Relaxed structures: P63/mmc NbSe2(0001) on R-3 Te4O9(0001)

7 cells of NbSe2(0001) on 1 of Te4O9(0001), with [5-4-10] along [11-20]; the film is strained by +1.4% and +1.4% in the plane and −0.9% along its normal. The learned potential PET-MAD placed the film on the substrate, for up to three pairs of terminations. DFT then relaxed up to 6 Å on each side of the interface, with the rest of the substrate held and the rest of the film rigid, and the same atoms of each slab alone.

The interface (14 Nb, 72 O, 28 Se and 32 Te atoms), relaxed in r2SCAN+rVV10:
146
Lattice="9.2981 0 0 -4.649 8.0524 0 0 0 43.2" pbc="T T F"
O 1.53 0.21 6.793
O 8.354 1.224 6.798
O 4.066 6.623 6.796
Te 3.478 0.423 7.071
Te 7.194 2.804 7.074
Te 3.279 4.831 7.071
O -0.548 3.93 7.202
O 1.523 5.611 7.198
O -0.976 6.564 7.2
O 5.541 0.715 7.586
O 2.498 2.897 7.582
O 5.911 4.444 7.586
Te 0.001 0.003 7.917
Te 0.001 5.372 8.408
O 3.242 0.77 8.93
O 7.009 2.426 8.934
O 3.695 4.864 8.931
O 0.484 1.473 9.12
O -3.614 6.903 9.118
O 3.138 7.741 9.124
Te 6.106 0.572 9.403
Te 2.091 2.484 9.4
Te 5.755 5.006 9.403
O 0.901 4.12 9.538
O -1.53 5.22 9.542
O 0.635 6.774 9.542
O 4.01 1.288 11.687
O 6.178 2.829 11.687
O 3.759 3.936 11.687
Te -1.124 3.078 11.853
Te 2.545 5.54 11.853
Te -1.421 7.487 11.853
O 1.516 0.257 12.059
O 8.317 1.185 12.059
O 4.113 6.611 12.059
O 0.93 3.285 12.357
O -2.269 5.605 12.357
O 1.339 7.215 12.357
Te 4.649 2.684 12.803
Te 0 0 13.24
O -1.339 3.522 13.687
O 2.269 5.132 13.687
O -0.93 7.451 13.687
O 5.63 1.499 13.985
O 3.132 2.427 13.985
O 5.185 4.126 13.985
Te 1.421 3.25 14.19
Te -2.545 5.197 14.19
Te 1.124 7.658 14.19
O 0.639 1.396 14.357
O -3.759 6.801 14.357
O 3.12 7.908 14.357
O -0.639 3.972 16.499
O 1.529 5.513 16.499
O -0.89 6.62 16.499
Te 2.545 0.172 16.666
Te 7.877 2.118 16.666
Te 3.525 5.762 16.666
O 4.113 1.242 16.871
O 6.165 2.941 16.871
O 3.668 3.869 16.871
O 7.029 0.236 17.169
O 1.339 1.847 17.169
O 5.579 5.969 17.169
Te 0 5.368 17.616
Te 4.649 2.684 18.053
O -0.93 2.083 18.499
O 3.31 6.206 18.499
O -2.38 7.816 18.499
O 0.981 4.183 18.797
O -1.517 5.111 18.797
O 0.536 6.81 18.797
Te 1.124 2.29 19.003
Te -3.228 5.934 19.003
Te 2.104 7.881 19.003
O 5.539 1.433 19.169
O 3.12 2.539 19.169
O 5.288 4.08 19.169
O 1.533 0.141 21.311
O 8.409 1.256 21.312
O 4.004 6.653 21.311
Te 3.541 0.366 21.459
Te 7.209 2.883 21.46
Te 3.195 4.803 21.459
O -0.502 3.912 21.734
O 1.51 5.662 21.735
O -1.01 6.53 21.735
O 5.59 0.523 21.944
O 2.307 2.949 21.941
O 6.047 4.577 21.944
Te 4.649 8.051 22.428
Te -0.001 5.367 22.933
O 3.358 0.909 23.274
O 6.831 2.454 23.274
O 3.755 4.688 23.273
O 0.552 1.428 23.627
O -3.688 6.859 23.628
O 3.135 7.815 23.628
Te 6.046 0.546 23.787
Te 2.099 2.543 23.784
Te 5.801 4.961 23.787
O 0.924 4.132 24.042
O -1.534 5.184 24.043
O 0.607 6.786 24.042
Se 3.969 0.759 26.922
Se 3.282 4.232 26.924
Se -0.014 5.351 26.92
Se 0.652 1.909 26.964
Se 6.596 3.073 26.971
Se -3.369 6.516 26.992
Se 2.612 7.696 26.987
Nb 2.042 0.382 28.614
Nb 7.987 1.598 28.616
Nb 4.552 2.688 28.594
Nb 1.295 3.847 28.606
Nb -1.924 5.025 28.601
Nb 3.897 6.118 28.613
Nb 0.577 7.219 28.605
Se 6.59 3.08 30.218
Se -3.363 6.515 30.22
Se 2.62 7.695 30.23
Se 3.989 0.769 30.265
Se 0.663 1.909 30.252
Se 3.293 4.217 30.264
Se -0.011 5.351 30.299
Se 5.982 1.119 33.262
Se 2.661 2.269 33.262
Se -0.659 3.419 33.262
Se 5.318 4.57 33.262
Se 1.997 5.72 33.262
Se -1.323 6.87 33.262
Se 4.654 8.021 33.262
Nb 1.997 0.354 34.892
Nb 7.975 1.504 34.892
Nb 4.654 2.654 34.892
Nb 1.333 3.805 34.892
Nb -1.987 4.955 34.892
Nb 3.99 6.105 34.892
Nb 0.669 7.256 34.892
Se 5.979 1.119 36.541
Se 2.658 2.27 36.541
Se -0.662 3.42 36.541
Se 5.315 4.571 36.541
Se 1.994 5.721 36.541
Se -1.327 6.871 36.541
Se 4.651 8.022 36.541

The strained slab of P63/mmc NbSe2(0001) alone (14 Nb and 28 Se atoms), relaxed in r2SCAN+rVV10:
42
Lattice="9.2981 0 0 -4.649 8.0524 0 0 0 23.04" pbc="T T F"
Se 3.942 0.774 6.725
Se 0.621 1.924 6.725
Se 6.599 3.074 6.725
Se 3.278 4.225 6.725
Se -0.043 5.375 6.725
Se -3.363 6.525 6.725
Se 2.614 7.676 6.725
Nb 1.96 0.395 8.386
Nb 7.937 1.545 8.386
Nb 4.616 2.695 8.386
Nb 1.295 3.846 8.386
Nb -2.025 4.996 8.386
Nb 3.952 6.146 8.386
Nb 0.631 7.297 8.386
Se 3.951 0.775 10.025
Se 0.63 1.925 10.025
Se 6.608 3.075 10.025
Se 3.287 4.226 10.025
Se -0.034 5.376 10.025
Se -3.355 6.527 10.025
Se 2.623 7.677 10.025
Se 9.267 0.009 12.988
Se 5.946 1.159 12.988
Se 2.625 2.309 12.988
Se -0.695 3.46 12.988
Se 5.282 4.61 12.988
Se 1.961 5.76 12.988
Se -1.359 6.911 12.988
Nb 1.962 0.394 14.618
Nb 7.939 1.544 14.618
Nb 4.618 2.695 14.618
Nb 1.298 3.845 14.618
Nb -2.023 4.995 14.618
Nb 3.954 6.146 14.618
Nb 0.633 7.296 14.618
Se 9.264 0.01 16.267
Se 5.943 1.16 16.267
Se 2.622 2.31 16.267
Se -0.698 3.461 16.267
Se 5.279 4.611 16.267
Se 1.958 5.761 16.267
Se -1.363 6.912 16.267
